Relaxed structures: Imma MgB7(010) on F-43m InP(110)

1 cell of MgB7(010) on 2 of InP(110), with [100] along [001]; the film is strained by +2.9% and −1.1% in the plane and −0.3% along its normal. The learned potential PET-MAD placed the film on the substrate, for up to three pairs of terminations. DFT then relaxed up to 6 Å on each side of the interface, with the rest of the substrate held and the rest of the film rigid, and the same atoms of each slab alone.

The interface (112 B, 22 In, 16 Mg and 22 P atoms), relaxed in r2SCAN+rVV10:
172
Lattice="0 5.886 0 -8.3241 0 0 0 0 56" pbc="T T F"
P -6.245 4.235 6.54
P -2.083 4.235 6.54
In -4.165 5.468 7.201
In -0.003 5.468 7.201
In -6.24 2.93 8.761
In -2.079 2.93 8.761
P -8.322 1.466 8.86
P -4.16 1.466 8.86
P -6.242 4.383 10.894
P -2.08 4.383 10.894
In -8.322 5.865 10.954
In -4.16 5.865 10.954
P -4.162 1.472 13
P 0 1.472 13
In -6.243 2.943 13
In -2.081 2.943 13
In -4.162 0 15.081
In 0 0 15.081
P -6.243 4.415 15.081
P -2.081 4.415 15.081
P -4.162 1.472 17.162
P 0 1.472 17.162
In -6.243 2.943 17.162
In -2.081 2.943 17.162
In -4.162 0 19.243
In 0 0 19.243
P -6.243 4.415 19.243
P -2.081 4.415 19.243
P -4.162 1.472 21.324
P 0 1.472 21.324
In -6.243 2.943 21.324
In -2.081 2.943 21.324
P -6.226 4.422 23.402
P -2.084 4.379 23.449
In -0.01 5.84 23.365
In -4.137 5.877 23.377
P -0.023 1.51 25.367
P -4.177 1.426 25.456
In -6.231 2.949 25.472
In -2.139 2.935 25.579
In -7.97 0.422 27.564
P -6.138 4.391 27.62
In -3.958 0.083 27.675
P -1.995 4.334 27.742
Mg -4.76 2.556 28.613
Mg -8.232 3.842 29.31
B -7.339 0.979 29.681
B -2.628 3.95 29.67
B -3.962 0.953 29.871
B -6.008 3.981 29.864
B -5.645 0.979 30.397
B -4.32 3.964 30.435
B -6.687 2.437 30.489
B -3.271 2.455 30.479
B -6.686 5.434 30.533
B -3.283 5.415 30.525
B -0.106 0.051 30.735
B -0.109 1.91 30.721
B -1.577 2.977 30.735
B -1.571 4.89 30.753
B -5.725 0.073 31.989
B -5.726 1.924 31.97
B -4.253 3.002 31.968
B -4.251 4.865 31.989
B -0.184 0.994 32.232
B -7.437 2.46 32.153
B -2.545 2.456 32.155
B -1.489 3.928 32.235
B -7.434 5.417 32.171
B -2.542 5.398 32.175
B -1.927 0.989 32.84
B -8.056 3.933 32.826
B -6.865 1.003 33.073
B -3.12 3.922 33.075
Mg -5.996 3.935 33.947
Mg -3.986 0.973 33.955
Mg -0.83 2.463 33.955
Mg -0.824 5.406 33.954
B -6.899 1 34.82
B -3.083 3.921 34.819
B -1.935 0.996 35.079
B -8.045 3.926 35.083
B -0.202 0.991 35.701
B -7.441 2.45 35.745
B -2.54 2.472 35.743
B -1.456 3.934 35.702
B -7.454 5.42 35.736
B -2.527 5.388 35.736
B -5.731 0.068 35.864
B -5.731 1.917 35.869
B -4.251 3.005 35.87
B -4.251 4.854 35.867
B -0.088 0.063 37.23
B -0.088 1.91 37.233
B -1.571 3.012 37.235
B -1.57 4.861 37.231
B -5.618 0.991 37.398
B -6.687 2.444 37.364
B -3.292 2.477 37.364
B -4.365 3.934 37.4
B -6.702 5.414 37.356
B -3.281 5.391 37.356
B -3.883 0.982 38.016
B -6.098 3.94 38.022
B -7.246 0.978 38.281
B -2.737 3.944 38.281
Mg -1.834 0.992 39.139
Mg -4.986 2.463 39.146
Mg -8.148 3.916 39.147
Mg -4.992 5.407 39.147
B -7.245 0.978 40.011
B -2.737 3.943 40.012
B -3.883 0.983 40.275
B -6.097 3.939 40.271
B -5.618 0.991 40.894
B -6.689 2.445 40.928
B -3.292 2.477 40.928
B -4.364 3.934 40.893
B -6.702 5.415 40.935
B -3.279 5.393 40.937
B -0.089 0.062 41.062
B -0.089 1.911 41.059
B -1.569 3.011 41.056
B -1.569 4.86 41.061
B -5.733 0.069 42.427
B -5.732 1.917 42.423
B -4.25 3.006 42.421
B -4.25 4.853 42.425
B -7.443 2.448 42.548
B -2.54 2.471 42.547
B -0.203 0.99 42.592
B -1.456 3.934 42.59
B -7.454 5.42 42.556
B -2.525 5.387 42.556
B -1.936 0.997 43.214
B -8.045 3.925 43.208
B -6.899 1.001 43.473
B -3.084 3.921 43.473
Mg -3.986 0.973 44.339
Mg -0.83 2.463 44.339
Mg -5.996 3.935 44.331
Mg -0.824 5.406 44.338
B -6.891 0.992 45.204
B -3.097 3.929 45.193
B -1.936 0.992 45.417
B -8.045 3.93 45.423
B -0.189 0.99 46.051
B -7.449 2.454 46.108
B -2.535 2.477 46.096
B -1.463 3.933 46.056
B -7.447 5.409 46.102
B -2.539 5.392 46.081
B -5.728 0.061 46.242
B -4.26 3.005 46.239
B -4.26 4.861 46.221
B -5.727 1.918 46.255
B -0.09 0.048 47.563
B -0.089 1.936 47.568
B -1.554 3.011 47.578
B -1.555 4.859 47.568
B -3.28 2.487 47.744
B -3.282 5.397 47.72
B -5.652 1.012 47.838
B -6.699 2.442 47.762
B -4.316 3.921 47.833
B -6.702 5.422 47.764
B -6.021 3.912 48.156
B -3.958 1.021 48.282
B -7.28 0.982 48.582
B -2.718 3.953 48.553
Mg -1.792 0.989 48.973
Mg -4.989 5.415 49.523

The strained slab of Imma MgB7(010) alone (112 B and 16 Mg atoms), relaxed in r2SCAN+rVV10:
128
Lattice="0 5.886 0 -8.3241 0 0 0 0 34.56" pbc="T T F"
Mg -6.785 5.218 6.349
Mg -5.994 2.355 6.487
B -7.292 0.988 7.856
B -6.027 3.931 8.123
B -2.716 3.938 8.094
B -3.999 0.994 8.276
B -5.681 0.979 8.594
B -4.358 3.934 8.582
B -6.72 2.448 8.697
B -3.289 2.466 8.658
B -6.702 5.408 8.701
B -3.301 5.405 8.676
B -0.112 0.047 8.845
B -0.114 1.924 8.845
B -1.52 2.971 8.84
B -1.52 4.888 8.844
B -5.73 1.913 10.149
B -4.26 2.995 10.144
B -5.73 0.052 10.155
B -4.258 4.856 10.153
B -7.454 2.451 10.31
B -2.532 2.457 10.309
B -7.452 5.403 10.311
B -2.532 5.395 10.315
B -0.191 0.985 10.355
B -1.464 3.926 10.36
B -1.925 0.985 10.972
B -8.056 3.926 10.977
B -6.862 0.985 11.217
B -3.114 3.921 11.198
Mg -3.985 0.966 12.096
Mg -0.829 2.457 12.095
Mg -5.995 3.928 12.087
Mg -0.823 5.399 12.095
B -6.898 0.994 12.961
B -3.082 3.914 12.96
B -1.934 0.989 13.22
B -8.045 3.919 13.224
B -0.202 0.984 13.842
B -1.455 3.927 13.843
B -7.441 2.443 13.885
B -2.539 2.466 13.884
B -7.454 5.413 13.877
B -2.526 5.381 13.877
B -5.73 0.061 14.005
B -5.73 1.91 14.01
B -4.25 2.999 14.011
B -4.25 4.847 14.008
B -0.087 0.056 15.37
B -0.087 1.903 15.374
B -1.57 3.005 15.376
B -1.569 4.854 15.371
B -5.617 0.984 15.539
B -6.686 2.437 15.505
B -3.291 2.47 15.504
B -4.364 3.927 15.54
B -6.701 5.407 15.496
B -3.28 5.385 15.497
B -3.882 0.975 16.157
B -6.097 3.933 16.163
B -7.245 0.972 16.422
B -2.737 3.937 16.422
Mg -1.833 0.985 17.279
Mg -4.985 2.456 17.287
Mg -8.147 3.909 17.288
Mg -4.991 5.4 17.287
B -7.244 0.972 18.152
B -2.736 3.937 18.152
B -3.883 0.976 18.416
B -6.096 3.932 18.412
B -5.617 0.984 19.035
B -4.364 3.927 19.034
B -6.688 2.438 19.069
B -3.292 2.47 19.069
B -6.701 5.409 19.076
B -3.279 5.386 19.078
B -0.088 0.056 19.203
B -0.088 1.904 19.2
B -1.568 3.004 19.197
B -1.568 4.853 19.202
B -5.732 0.062 20.568
B -5.731 1.911 20.563
B -4.249 2.999 20.562
B -4.249 4.846 20.566
B -0.203 0.984 20.732
B -7.442 2.442 20.689
B -2.539 2.465 20.688
B -1.456 3.927 20.73
B -7.453 5.413 20.696
B -2.524 5.38 20.697
B -8.044 3.918 21.349
B -1.935 0.99 21.355
B -6.899 0.994 21.614
B -3.083 3.915 21.613
Mg -3.985 0.966 22.479
Mg -0.829 2.457 22.479
Mg -5.995 3.928 22.471
Mg -0.823 5.399 22.479
B -6.891 0.986 23.344
B -3.096 3.922 23.334
B -1.935 0.985 23.558
B -8.044 3.924 23.563
B -0.189 0.984 24.192
B -7.448 2.447 24.249
B -2.534 2.471 24.237
B -1.462 3.927 24.197
B -7.447 5.402 24.242
B -2.538 5.385 24.221
B -5.727 0.055 24.383
B -5.726 1.911 24.395
B -4.259 2.998 24.379
B -4.259 4.854 24.362
B -0.09 0.041 25.704
B -0.089 1.93 25.708
B -1.553 3.004 25.719
B -1.555 4.852 25.709
B -6.698 2.435 25.903
B -3.279 2.48 25.885
B -6.701 5.416 25.905
B -3.282 5.39 25.861
B -5.651 1.006 25.979
B -4.315 3.915 25.973
B -6.021 3.905 26.297
B -3.957 1.015 26.423
B -7.28 0.975 26.722
B -2.717 3.946 26.694
Mg -1.792 0.982 27.113
Mg -4.989 5.408 27.664
